Relaxed point defects in PtZn6O8 (Fm-3m)

Each is one defect in a periodic cell, named by the atoms that it adds and removes. Nearby atoms may have rearranged, and its site needn't be the most stable one. Unless it was free, the lattice is the bulk crystal's, which may come from another functional.

One O vacancy (O47Pt6Zn36, charge +2), loosely relaxed in r2SCAN:
89
Lattice="8.5656 -4.2828 4.2828 8.5656 4.2828 -4.2828 4.2828 8.5656 4.2828" pbc="T T T"
Pt 8.586 4.309 -4.256
Zn 10.703 4.136 -2.151
O 8.619 4.349 -2.249
O 10.811 4.363 -0.083
O 12.78 6.318 -0.07
O 8.62 6.531 -0.063
O 10.594 8.503 -0.061
O 6.549 0.021 0.023
O 15.127 0.028 0.015
O 8.593 2.019 -0.017
Zn 10.714 2.107 -0.002
Zn 14.96 2.148 -0.01
Zn 6.468 2.156 -0.006
O 12.817 2.287 -0.021
Pt 4.262 4.259 0.023
O 6.29 4.282 0
Pt 12.816 4.311 -0.031
O 14.844 4.285 -0.004
Pt 8.582 8.543 -0.029
O 12.847 10.847 -0.007
O 2.031 0.063 0.061
O 4.229 2.248 0.063
Zn 10.704 6.432 0.144
O 8.606 -0.004 2.02
O 4.226 4.22 2.032
O 12.814 4.304 1.995
O 8.562 8.573 1.996
O 17.126 8.56 2.021
Zn 10.717 0.001 2.114
Zn 14.958 -0.006 2.138
Zn 4.426 2.139 2.141
O 6.477 2.138 2.142
Zn 8.601 2.145 2.136
O 10.729 2.142 2.139
Zn 12.838 2.145 2.136
O 14.931 2.145 2.137
Zn 16.985 2.136 2.145
Zn 6.467 4.285 2.125
Zn 14.956 4.291 2.135
O 6.425 6.429 2.135
O 14.996 6.393 2.114
Zn 17.128 6.438 2.141
Zn 14.98 8.541 2.126
O 10.708 10.712 2.135
Zn 12.837 10.665 2.121
O 14.967 10.661 2.126
Zn 17.13 10.678 2.149
O 6.429 -2.116 2.169
Zn 6.469 -0.002 2.153
O 4.216 0.065 2.243
O 17.206 4.198 2.247
Zn 10.712 4.282 2.171
Zn 8.556 6.442 2.178
O 10.685 6.438 2.186
Zn 12.847 6.412 2.17
Zn 10.685 8.575 2.182
O 12.827 -0.02 2.28
O 8.593 4.296 2.262
O 12.826 8.535 2.258
Zn 10.711 -2.147 4.145
O 12.826 2.001 4.299
Zn 6.47 2.125 4.284
Zn 14.958 2.142 4.287
Zn 10.721 2.175 4.28
O 8.608 2.261 4.287
O 6.548 4.256 4.259
Pt 8.571 4.283 4.286
O 10.589 4.306 4.306
O 15.128 4.264 4.251
O 8.541 6.305 4.307
O 17.148 6.282 4.254
Zn 6.403 6.381 4.271
Zn 10.697 6.438 4.305
Zn 14.991 6.417 4.27
O 12.845 6.542 4.288
Zn 19.269 6.456 4.281
O 14.873 8.54 4.26
Pt 12.855 8.559 4.28
O 8.635 -2.246 4.359
O 10.819 -0.079 4.357
Zn 10.71 0.136 6.426
O 10.715 2.178 6.435
Zn 12.853 2.175 6.416
Zn 10.707 4.294 6.43
Zn 14.984 4.281 6.387
Zn 12.844 6.423 6.409
O 14.997 6.411 6.385
Zn 17.134 6.431 6.387
O 12.864 4.307 6.568

One O vacancy (O47Pt6Zn36, charge +1, atomic moments summing to 0.6 μB), loosely relaxed in r2SCAN:
89
Lattice="8.5656 -4.2828 4.2828 8.5656 4.2828 -4.2828 4.2828 8.5656 4.2828" pbc="T T T"
O 8.589 4.318 -2.259
O 6.429 2.144 -2.145
Zn 10.703 4.236 -2.146
Pt 0.016 0.02 0.012
O 2.026 0.031 0.03
O 6.547 0.006 0.004
O 15.123 0.012 0.003
O 8.576 2.019 -0.005
Zn 6.439 2.144 0
Zn 10.709 2.127 -0.001
Zn 14.98 2.144 -0.005
O 4.251 2.258 0.031
O 12.835 2.274 -0.01
Pt 4.272 4.27 0.015
O 6.293 4.279 0.002
O 10.822 4.321 -0.041
Pt 12.833 4.297 -0.019
O 14.856 4.284 -0.003
O 12.812 6.309 -0.035
Zn 10.703 6.426 0.043
O 8.591 6.539 -0.036
O 10.589 8.534 -0.033
Pt 8.573 8.552 -0.019
O 12.85 10.843 -0.005
O 8.58 0.002 2.018
O 4.251 4.251 2.025
O 12.834 4.293 2.005
O 8.567 8.57 2.006
O 17.129 8.564 2.018
Zn 6.441 -0.002 2.143
Zn 10.706 -0.002 2.135
Zn 14.976 -0.001 2.141
Zn 4.331 2.14 2.141
O 6.432 2.139 2.142
Zn 8.575 2.142 2.139
O 10.719 2.139 2.141
Zn 12.846 2.143 2.14
O 14.972 2.143 2.139
Zn 17.083 2.141 2.14
Zn 6.439 4.281 2.137
Zn 14.98 4.287 2.138
O 6.429 6.425 2.137
O 10.697 6.428 2.145
O 14.996 6.409 2.125
Zn 17.13 6.429 2.141
Zn 14.987 8.559 2.137
Zn 12.848 10.693 2.133
O 14.98 10.701 2.136
Zn 17.132 10.694 2.142
O 6.43 -2.128 2.154
Zn 10.709 4.281 2.153
Zn 8.566 6.43 2.152
Zn 12.849 6.422 2.152
Zn 10.703 8.568 2.152
O 4.247 0.032 2.253
O 12.839 -0.009 2.274
O 17.169 4.241 2.254
O 8.577 4.284 2.261
O 12.844 8.554 2.26
Zn 10.708 -2.142 4.24
O 8.601 -2.254 4.321
O 10.827 -0.038 4.317
O 12.837 2.008 4.29
Zn 6.442 2.136 4.282
Zn 10.706 2.147 4.283
Zn 14.975 2.14 4.282
O 8.581 2.262 4.281
O 6.547 4.276 4.275
Pt 8.568 4.281 4.281
O 10.587 4.288 4.294
O 15.12 4.278 4.268
O 8.56 6.302 4.291
O 17.138 6.291 4.272
Zn 6.42 6.411 4.278
Zn 10.705 6.426 4.286
Zn 14.99 6.422 4.281
Zn 19.273 6.437 4.28
O 12.847 6.544 4.284
Pt 12.85 8.562 4.279
O 14.869 8.553 4.276
Zn 10.708 0.041 6.422
O 10.707 2.143 6.429
Zn 12.85 2.157 6.419
Zn 10.707 4.283 6.425
Zn 14.99 4.284 6.408
Zn 12.847 6.424 6.418
O 14.99 6.419 6.422
Zn 17.133 6.428 6.406
O 12.855 4.291 6.556

One Zn vacancy (O48Pt6Zn35, charge -2), loosely relaxed in r2SCAN:
89
Lattice="8.5656 -4.2828 4.2828 8.5656 4.2828 -4.2828 4.2828 8.5656 4.2828" pbc="T T T"
O 8.567 4.14 -2.29
Zn 4.285 2.155 -2.131
Zn 12.849 2.158 -2.13
Zn 6.529 4.356 -2.124
Zn 10.593 4.375 -2.127
O 10.844 6.431 -2.148
Zn 6.539 6.397 -0.086
Zn 10.598 6.41 -0.088
O 6.55 0.006 0.007
Pt 8.567 0.006 0.005
O 10.584 0.009 0.005
O 8.57 2.021 0.016
Zn 6.413 2.14 -0.014
Zn 10.721 2.147 -0.02
O 4.294 2.268 -0.017
O 12.843 2.267 -0.023
O 6.308 4.282 0
O 10.827 4.289 -0.01
Pt 12.849 4.284 -0.002
O 14.872 4.28 0.002
O 12.855 6.301 0.017
Zn 14.978 6.421 0.015
Pt 8.569 8.581 0.013
O 10.588 8.573 0.004
Zn 10.71 10.707 -0.004
O 12.847 10.808 -0.017
Zn 15.101 2.16 0.08
O 8.571 6.576 0.143
O 8.563 0.018 2.019
O 4.293 4.299 2.014
O 12.842 4.303 2.015
O 8.566 8.58 2.042
O 17.134 8.558 2.011
Zn 6.412 -0.016 2.143
Zn 10.722 -0.013 2.136
Zn 4.287 2.142 2.139
O 6.411 2.137 2.144
Zn 8.568 2.141 2.139
O 10.723 2.146 2.134
Zn 12.845 2.142 2.14
O 14.855 2.139 2.137
Zn 15.103 4.196 2.119
Zn 19.169 4.212 2.111
Zn 6.413 4.295 2.142
Zn 10.72 4.301 2.133
Zn 12.85 6.41 2.124
O 14.972 6.455 2.145
Zn 6.426 8.566 2.138
Zn 10.704 8.559 2.13
Zn 14.991 8.567 2.14
O 10.701 10.689 2.146
Zn 12.843 10.682 2.12
O 15.01 10.677 2.133
O 6.419 6.42 2.157
Zn 8.56 6.444 2.167
O 10.728 6.43 2.168
Zn 17.14 6.452 2.159
O 4.291 -0.018 2.263
O 12.844 -0.015 2.262
O 8.571 4.265 2.26
O 17.131 4.429 2.281
O 12.848 8.574 2.268
O 8.565 -2.289 4.133
O 10.828 0.003 4.274
Pt 12.85 0.005 4.28
O 12.843 2.019 4.292
Zn 10.72 2.143 4.292
O 8.564 2.262 4.262
O 6.55 4.274 4.274
Pt 8.567 4.275 4.274
O 10.585 4.277 4.272
O 15.114 4.288 4.282
O 8.565 6.295 4.273
O 17.134 6.322 4.294
Zn 6.421 6.435 4.287
Zn 10.708 6.424 4.28
Zn 14.994 6.413 4.272
O 12.852 6.553 4.288
Pt 4.29 8.547 4.263
O 6.305 8.563 4.276
O 19.398 8.561 4.272
Zn 10.604 -2.115 4.352
Zn 12.852 2.13 6.404
O 10.717 2.16 6.414
Zn 10.71 4.29 6.432
O 10.689 6.42 6.392
Zn 12.857 6.405 6.393
O 15 6.429 6.401
O 12.851 4.27 6.515

One Pt vacancy (O48Pt5Zn36, charge -4), loosely relaxed in r2SCAN:
89
Lattice="8.5656 -4.2828 4.2828 8.5656 4.2828 -4.2828 4.2828 8.5656 4.2828" pbc="T T T"
Zn 6.556 4.281 -2.275
Zn 10.575 4.283 -2.291
O 10.732 6.442 -2.126
O 8.57 4.286 -2.043
Pt 8.564 0.001 0.004
O 8.571 2.014 0.014
Zn 15.124 1.995 -0.005
Zn 6.453 2.178 -0.025
Zn 10.687 2.167 -0.025
O 4.287 2.266 -0.01
O 12.846 2.277 -0.004
Pt 4.284 4.28 -0.005
O 6.298 4.28 0.008
O 10.834 4.284 0.013
Pt 12.847 4.289 0.006
O 14.861 4.296 -0.001
O 12.845 6.309 0.008
Zn 6.426 6.422 -0.003
Zn 10.661 6.395 -0.028
O 8.563 6.551 0.004
Pt 8.566 8.565 -0.001
O 10.581 8.555 -0.001
O 12.854 10.604 -0.004
Zn 10.84 10.835 -0.002
O 8.56 0.018 2.014
Zn 17.132 2.012 2.007
O 4.278 4.28 2.01
O 12.851 4.292 2.026
O 8.572 8.573 2.013
O 17.125 8.567 2.005
Zn 12.848 10.854 1.993
Zn 4.259 2.105 2.092
O 6.41 2.136 2.14
Zn 8.566 2.141 2.14
O 10.721 2.142 2.136
Zn 12.873 2.094 2.103
Zn 2.141 4.282 2.139
Zn 10.707 4.282 2.141
Zn 15.035 4.257 2.111
O 6.451 6.404 2.121
O 10.694 6.422 2.146
Zn 12.848 6.422 2.14
O 15.002 6.426 2.139
Zn 10.736 8.587 2.102
Zn 14.969 8.588 2.114
Zn 6.442 -0.023 2.164
Zn 10.678 -0.022 2.176
O 14.966 2.159 2.156
Zn 6.378 4.307 2.167
Zn 8.543 6.47 2.175
Zn 17.155 6.46 2.186
O 10.701 10.685 2.16
O 15.009 10.685 2.161
O 4.282 -0.003 2.276
O 12.845 -0.007 2.264
O 8.565 4.271 2.256
O 17.135 4.285 2.267
Zn 4.284 6.553 2.269
O 12.854 8.546 2.269
Zn 10.576 -2.27 4.276
O 8.562 -2.04 4.28
O 10.835 0.01 4.279
O 12.854 2.013 4.277
Zn 6.424 2.14 4.281
Zn 10.753 2.168 4.306
O 8.568 2.253 4.271
O 6.552 4.266 4.277
Pt 8.566 4.272 4.279
O 10.579 4.28 4.271
O 15.117 4.284 4.273
O 8.565 6.286 4.283
O 17.127 6.297 4.287
Zn 10.723 6.401 4.304
Zn 14.962 6.387 4.302
Zn 6.292 6.57 4.28
O 12.843 6.552 4.266
O 6.526 8.569 4.274
O 10.829 8.567 4.279
O 14.865 8.564 4.282
O 19.171 8.561 4.281
O 12.846 4.28 6.318
O 10.682 2.122 6.404
Zn 8.565 6.422 6.424
O 10.684 6.446 6.4
O 14.999 6.447 6.399
Zn 17.133 6.425 6.42
Zn 14.859 4.284 6.546
Zn 10.842 4.282 6.563
Zn 12.85 6.278 6.564

One interstitial O atom (O49Pt6Zn36, charge -2), loosely relaxed in r2SCAN:
91
Lattice="8.5656 -4.2828 4.2828 8.5656 4.2828 -4.2828 4.2828 8.5656 4.2828" pbc="T T T"
O 8.24 4.646 -2.474
Zn 10.747 4.251 -2.198
O 10.747 6.435 -2.182
O 9.59 3.204 -1.193
O 14.948 4.226 -0.058
O 1.987 0.027 -0.018
O 10.573 -0.017 0.023
Zn 6.434 2.122 -0.004
Zn 14.991 2.142 0.002
O 4.317 2.232 -0.034
Zn 10.641 2.191 -0.023
O 12.823 2.294 0.007
Pt 4.305 4.249 -0.019
O 6.312 4.279 0.01
Pt 12.905 4.323 0.045
O 12.93 6.34 0.039
O 8.562 6.548 -0.003
Zn 10.749 6.46 -0.001
O 10.613 8.543 -0.026
Pt 8.591 8.559 -0.011
O 12.808 10.856 -0.024
O 8.352 1.84 0.324
O 10.978 4.53 0.27
O 15.357 10.321 1.774
O 4.304 4.262 1.997
O 17.286 8.403 1.962
O 8.571 8.562 2
Zn 12.922 10.604 2.022
O 8.576 -0.145 2.05
Zn 6.412 -0.031 2.131
Zn 10.724 -0.026 2.107
Zn 14.95 -0.018 2.115
Zn 4.288 2.109 2.14
O 10.776 2.086 2.136
Zn 12.843 2.153 2.119
O 14.88 2.241 2.146
Zn 17.147 2.223 2.088
Zn 6.477 4.206 2.1
Zn 2.2 4.258 2.134
O 12.932 4.342 2.055
Zn 14.988 4.287 2.143
Zn 4.332 6.379 2.141
O 6.45 6.401 2.138
Zn 8.623 6.358 2.071
Zn 12.847 6.45 2.124
O 15.073 6.416 2.126
Zn 17.198 6.375 2.11
Zn 6.45 8.531 2.126
Zn 15.063 8.473 2.128
Zn 8.584 10.671 2.129
O 10.724 10.666 2.111
O 12.902 -0.047 2.244
O 6.332 2.074 2.17
Zn 8.573 2.05 2.227
O 8.6 4.235 2.217
Zn 10.756 4.277 2.185
O 17.158 4.255 2.247
O 10.74 6.527 2.169
Zn 10.713 8.573 2.165
O 4.246 0.001 2.295
O 12.856 8.569 2.293
O 8.556 -2.232 4.126
O 6.609 4.142 4.141
O 8.67 6.23 4.117
O 19.353 8.588 4.139
Zn 10.702 -2.155 4.246
O 10.849 -0.047 4.24
Zn 15.005 2.127 4.244
O 8.628 2.182 4.243
Pt 8.615 4.215 4.223
O 10.647 4.229 4.23
Zn 6.522 6.394 4.198
Zn 10.71 6.416 4.247
O 12.917 6.444 4.221
O 12.872 1.983 4.282
Zn 6.45 2.094 4.255
Zn 10.762 2.096 4.267
O 15.151 4.277 4.285
O 17.172 6.294 4.262
Zn 15.015 6.408 4.267
Zn 19.28 6.44 4.258
O 10.808 8.495 4.318
Pt 12.829 8.479 4.332
Zn 10.771 4.235 6.345
Zn 12.859 6.345 6.338
O 10.76 2.052 6.388
O 12.91 4.201 6.428
Zn 8.634 6.334 6.442
O 10.678 6.381 6.359
O 15.039 6.396 6.395
Pt 12.799 4.331 8.469

One interstitial Zn atom (O48Pt6Zn37, charge +2), loosely relaxed in r2SCAN:
91
Lattice="8.5656 -4.2828 4.2828 8.5656 4.2828 -4.2828 4.2828 8.5656 4.2828" pbc="T T T"
Pt 8.561 4.289 -4.259
O 8.56 4.289 -2.15
Zn 10.774 4.287 -2.215
O 10.712 6.435 -2.155
O 2.013 0.005 0.005
O 6.556 0.008 0.003
Pt 8.575 0.033 0
Zn 2.159 2.144 -0.012
Zn 6.361 2.072 -0.001
O 8.572 2.137 -0.004
Zn 10.782 2.066 -0.005
Zn 14.977 2.142 -0.013
O 4.296 2.265 -0.008
O 12.843 2.261 -0.014
Pt 4.326 4.285 -0.002
O 6.427 4.282 -0.001
Zn 8.567 4.282 -0.003
O 10.709 4.291 -0.01
Pt 12.816 4.279 -0.002
O 14.801 4.283 -0.005
O 12.838 6.3 -0.001
O 8.56 6.428 -0.006
Zn 14.976 6.422 0.003
Zn 10.773 6.493 -0.007
Pt 8.56 8.529 -0.01
O 10.579 8.557 -0.007
O 12.844 10.835 0.002
O 8.569 0.005 2.021
O 4.295 4.287 2.015
O 12.843 4.295 2.016
O 8.561 8.562 2.009
O 17.136 8.56 1.954
Zn 6.411 -0.007 2.14
Zn 10.722 -0.01 2.138
Zn 14.92 -0.002 2.064
Zn 4.283 2.142 2.139
O 6.418 2.134 2.145
O 10.719 2.137 2.14
Zn 12.848 2.141 2.141
O 14.98 2.147 2.132
Zn 17.132 2.222 2.056
Zn 2.16 4.291 2.136
O 8.574 4.278 2.142
Zn 14.979 4.292 2.138
O 6.425 6.43 2.146
O 10.708 6.429 2.145
Zn 12.857 6.443 2.136
O 14.997 6.424 2.136
Zn 17.133 6.407 2.118
Zn 10.706 8.565 2.141
Zn 14.997 8.557 2.125
Zn 12.849 10.637 2.068
Zn 8.561 10.688 2.135
O 10.708 10.701 2.132
O 14.991 10.701 2.135
Zn 8.567 -2.125 2.154
Zn 8.568 2.066 2.211
Zn 6.362 4.279 2.204
Zn 10.78 4.285 2.211
Zn 4.278 6.424 2.158
Zn 8.567 6.495 2.206
O 4.273 -0.003 2.261
O 12.857 -0.011 2.259
O 17.132 4.28 2.252
O 12.854 8.568 2.264
Pt 8.573 4.277 4.247
O 8.564 -2.256 4.281
O 10.901 0.001 4.277
O 12.857 2.021 4.29
Zn 10.723 2.141 4.29
Zn 14.921 2.214 4.283
O 8.57 2.256 4.272
O 6.555 4.277 4.27
O 10.594 4.282 4.283
O 15.105 4.286 4.279
O 17.128 6.24 4.272
O 8.571 6.296 4.274
Zn 6.424 6.424 4.281
Zn 10.716 6.435 4.286
Zn 14.99 6.424 4.281
Zn 19.268 6.413 4.27
O 12.854 6.608 4.284
O 14.878 8.562 4.278
O 19.388 8.565 4.278
O 10.704 2.139 6.422
Zn 10.707 4.283 6.424
Zn 14.984 4.291 6.431
Zn 8.574 6.425 6.401
O 10.713 6.425 6.418
O 14.986 6.423 6.423
O 12.845 4.287 6.603

One interstitial Pt atom (O48Pt7Zn36, charge +4), loosely relaxed in r2SCAN:
91
Lattice="8.5656 -4.2828 4.2828 8.5656 4.2828 -4.2828 4.2828 8.5656 4.2828" pbc="T T T"
Pt 8.554 4.298 -4.234
Zn 10.829 4.283 -2.262
O 8.376 4.477 -2.05
O 10.703 6.431 -2.147
O 8.408 2.236 -0.198
O 10.609 4.104 -0.193
O 2.004 0.034 0.032
Pt 8.585 0.06 0.004
Zn 6.314 2.014 -0.012
Zn 10.842 2.013 -0.039
Zn 2.169 2.147 -0.006
Zn 14.959 2.148 -0.025
O 4.318 2.262 0.006
O 12.866 2.269 -0.039
Pt 4.356 4.278 0.004
Pt 8.566 4.283 -0.003
Pt 12.78 4.285 -0.013
O 14.737 4.304 0.002
O 12.814 6.302 -0.016
Zn 14.964 6.419 -0.002
Zn 10.817 6.551 0.003
Pt 8.547 8.508 -0.013
O 10.561 8.573 -0.002
O 12.834 10.846 0.017
O 6.524 4.462 0.184
O 8.724 6.33 0.187
O 17.121 8.57 1.897
O 8.577 0.026 2.021
Zn 14.873 0.015 1.994
Zn 17.124 2.273 1.993
O 8.756 4.09 2.043
O 4.274 4.293 2.017
O 12.81 4.304 2.007
O 8.563 8.583 2.004
Zn 12.826 10.569 2.007
O 10.719 -2.131 2.145
Zn 6.405 -0.007 2.125
Zn 10.761 -0.009 2.118
Zn 4.285 2.142 2.139
O 6.434 2.133 2.139
O 10.755 2.09 2.121
Zn 12.85 2.141 2.139
Zn 2.164 4.29 2.147
O 14.98 6.413 2.129
Zn 17.119 6.378 2.098
Zn 12.853 6.451 2.129
Zn 14.986 8.545 2.103
Zn 10.708 8.566 2.138
Zn 8.564 10.681 2.141
O 10.669 10.721 2.1
O 14.976 10.673 2.076
Zn 8.582 -2.094 2.179
O 14.945 2.195 2.154
Zn 14.939 4.294 2.157
Zn 4.271 6.42 2.178
O 10.748 6.41 2.174
O 6.442 6.456 2.198
Zn 6.433 8.585 2.176
O 4.295 -0.01 2.257
O 12.889 -0.022 2.269
Zn 8.576 2.01 2.283
Zn 6.308 4.283 2.256
Zn 10.826 4.268 2.281
O 17.124 4.257 2.253
Zn 8.59 6.556 2.264
O 12.854 8.546 2.271
O 6.563 4.248 4.246
Pt 8.582 4.268 4.225
O 17.091 6.182 4.236
O 19.388 8.568 4.241
O 8.544 -2.251 4.259
O 10.963 -0.02 4.273
O 12.834 2.013 4.313
Zn 10.741 2.136 4.302
O 8.591 2.251 4.301
Zn 14.856 2.273 4.316
O 10.597 4.28 4.315
O 15.094 4.275 4.295
O 8.583 6.286 4.257
Zn 6.425 6.423 4.28
Zn 10.738 6.436 4.298
Zn 14.991 6.424 4.28
Zn 19.245 6.411 4.259
O 12.891 6.668 4.322
O 10.853 8.558 4.274
O 14.888 8.576 4.264
O 10.691 2.134 6.433
Zn 10.709 4.284 6.421
Zn 8.582 6.428 6.379
O 10.727 6.432 6.409
O 12.865 4.279 6.66

One interstitial Pt atom (O48Pt7Zn36, charge +2), loosely relaxed in r2SCAN:
91
Lattice="8.5656 -4.2828 4.2828 8.5656 4.2828 -4.2828 4.2828 8.5656 4.2828" pbc="T T T"
O 9.005 4.406 -2.345
Zn 10.939 4.25 -2.221
O 10.787 6.516 -2.125
O 6.834 2.767 -1.754
Pt 7.665 4.452 -0.914
Zn 15.044 2.294 -0.078
Zn 10.764 10.622 -0.101
O 2.043 0.041 -0.038
Zn 2.149 2.129 -0.018
Zn 10.721 2.129 -0.009
O 4.287 2.244 -0.017
O 12.817 2.257 -0.049
Pt 4.262 4.263 0.018
O 10.848 4.257 -0.02
Pt 12.863 4.289 -0.007
O 14.885 4.341 -0.016
O 8.522 6.332 -0.047
O 12.872 6.304 0.018
Zn 10.703 6.357 -0.037
Zn 15.001 6.402 0.016
Pt 8.57 8.477 0.005
O 12.842 10.805 0.005
O 8.678 1.949 0.082
Zn 6.363 2.023 0.06
O 10.584 8.551 0.077
O 6.221 4.43 0.419
Zn 14.448 0.222 1.609
O 8.572 -0.04 2.009
O 14.789 2.249 1.985
Zn 17.205 2.27 1.962
O 4.247 4.329 2.034
O 12.813 4.363 2.007
O 17.169 8.515 2.044
O 8.637 8.563 2.02
Zn 6.45 -0.008 2.123
Zn 10.651 0.014 2.119
O 6.383 2.096 2.112
Zn 8.542 2.135 2.126
Zn 2.156 4.272 2.129
Zn 10.647 4.272 2.11
Zn 14.963 4.314 2.121
Zn 8.525 6.359 2.147
O 10.616 6.355 2.086
Zn 12.839 6.419 2.122
Zn 17.132 6.389 2.132
Zn 12.939 10.568 2.083
O 14.992 10.626 2.098
O 6.461 -2.132 2.153
O 10.746 2.148 2.172
Zn 4.302 2.173 2.183
Zn 12.756 2.321 2.201
Zn 4.276 6.405 2.156
O 15.052 6.411 2.205
O 6.459 6.509 2.227
Zn 10.707 8.388 2.15
Zn 6.415 8.546 2.157
Zn 15.05 8.525 2.197
Zn 8.441 10.623 2.188
Zn 17.173 10.636 2.171
O 12.709 -0.147 2.283
O 4.338 -0.029 2.254
O 8.537 4.246 2.289
O 17.102 4.238 2.272
O 12.8 8.524 2.257
Zn 6.349 4.273 2.359
O 8.567 -2.288 4.236
O 10.82 -0.08 4.21
O 12.784 6.493 4.225
O 19.424 8.439 4.152
O 10.835 8.547 4.221
O 12.79 1.999 4.304
Zn 10.651 2.095 4.269
O 8.543 2.227 4.254
Zn 14.805 2.273 4.325
O 6.542 4.234 4.341
Pt 8.566 4.244 4.303
O 15.118 4.243 4.262
O 10.578 4.254 4.282
O 8.599 6.266 4.331
Zn 6.486 6.442 4.308
Zn 10.699 6.372 4.268
Zn 14.948 6.38 4.281
Pt 4.312 8.543 4.262
Pt 12.855 8.522 4.278
O 14.873 8.497 4.294
O 17.238 6.173 4.385
O 10.645 2.04 6.377
Zn 10.714 4.259 6.365
O 14.921 6.32 6.36
Zn 12.838 6.373 6.362
O 12.783 4.2 6.54

One interstitial Pt atom (O48Pt7Zn36, charge +3, atomic moments summing to 1 μB), loosely relaxed in r2SCAN:
91
Lattice="8.5656 -4.2828 4.2828 8.5656 4.2828 -4.2828 4.2828 8.5656 4.2828" pbc="T T T"
Pt 8.565 4.299 -4.225
Zn 10.821 4.278 -2.251
O 6.43 2.17 -2.13
O 8.409 4.429 -2.083
O 10.713 6.444 -2.14
O 10.632 4.122 -0.183
O 8.508 2.038 -0.076
O 2.01 0.036 0.041
Zn 6.353 1.994 -0.001
Zn 10.795 2.009 -0.033
Zn 2.165 2.154 -0.003
Zn 14.967 2.151 -0.019
O 4.329 2.272 0.011
O 12.845 2.257 -0.036
Pt 4.362 4.287 0.007
Pt 8.568 4.283 -0.003
Pt 12.772 4.277 -0.015
O 14.749 4.299 0.001
O 12.805 6.292 -0.019
Zn 14.97 6.412 -0.005
Zn 10.781 6.571 -0.007
O 10.587 8.624 0.008
O 12.836 10.846 0.016
O 8.627 6.529 0.068
O 6.503 4.444 0.174
O 17.108 8.567 1.909
O 8.562 -0.009 2.016
Zn 14.888 0.022 2.007
Zn 17.12 2.267 2.049
O 4.277 4.304 2.021
O 12.806 4.29 2.002
O 8.58 8.628 2.021
Zn 12.828 10.565 2.043
Zn 12.854 -2.126 2.131
Zn 6.406 -0.023 2.122
Zn 10.738 -0.018 2.119
Zn 4.283 2.142 2.14
O 6.421 2.121 2.132
O 10.754 2.088 2.139
Zn 12.848 2.142 2.141
O 14.945 2.195 2.136
O 8.725 4.137 2.075
O 10.703 6.396 2.121
Zn 12.846 6.411 2.14
O 14.984 6.411 2.116
Zn 17.129 6.407 2.116
Zn 14.966 8.535 2.093
Zn 10.706 8.566 2.141
O 14.958 10.66 2.074
Zn 8.569 -2.127 2.156
O 10.715 -2.129 2.16
Zn 8.579 2.016 2.226
Zn 2.163 4.305 2.15
Zn 6.315 4.287 2.244
Zn 14.963 4.301 2.154
Zn 4.28 6.435 2.169
O 6.458 6.471 2.202
Zn 8.587 6.565 2.231
Zn 6.448 8.595 2.183
O 4.292 -0.022 2.253
O 12.894 -0.006 2.273
Zn 10.811 4.263 2.263
O 17.139 4.292 2.258
O 12.834 8.504 2.255
O 6.557 4.246 4.235
Pt 8.571 4.267 4.217
O 19.396 8.573 4.248
O 8.553 -2.244 4.276
O 10.951 -0.015 4.272
O 12.856 2.026 4.313
Zn 10.733 2.133 4.294
O 8.582 2.245 4.28
Zn 14.907 2.274 4.307
O 10.59 4.276 4.309
O 15.115 4.303 4.297
Pt 17.134 4.307 4.281
O 8.581 6.284 4.258
O 17.117 6.312 4.254
Zn 6.425 6.423 4.281
Zn 10.725 6.407 4.29
Zn 14.99 6.423 4.282
Zn 19.261 6.442 4.263
O 12.865 6.537 4.301
O 10.829 8.507 4.268
Pt 12.849 8.544 4.276
O 14.87 8.546 4.261
O 10.705 2.15 6.413
Zn 10.706 4.283 6.423
Zn 8.571 6.413 6.389
O 10.711 6.416 6.426
O 12.873 4.28 6.648
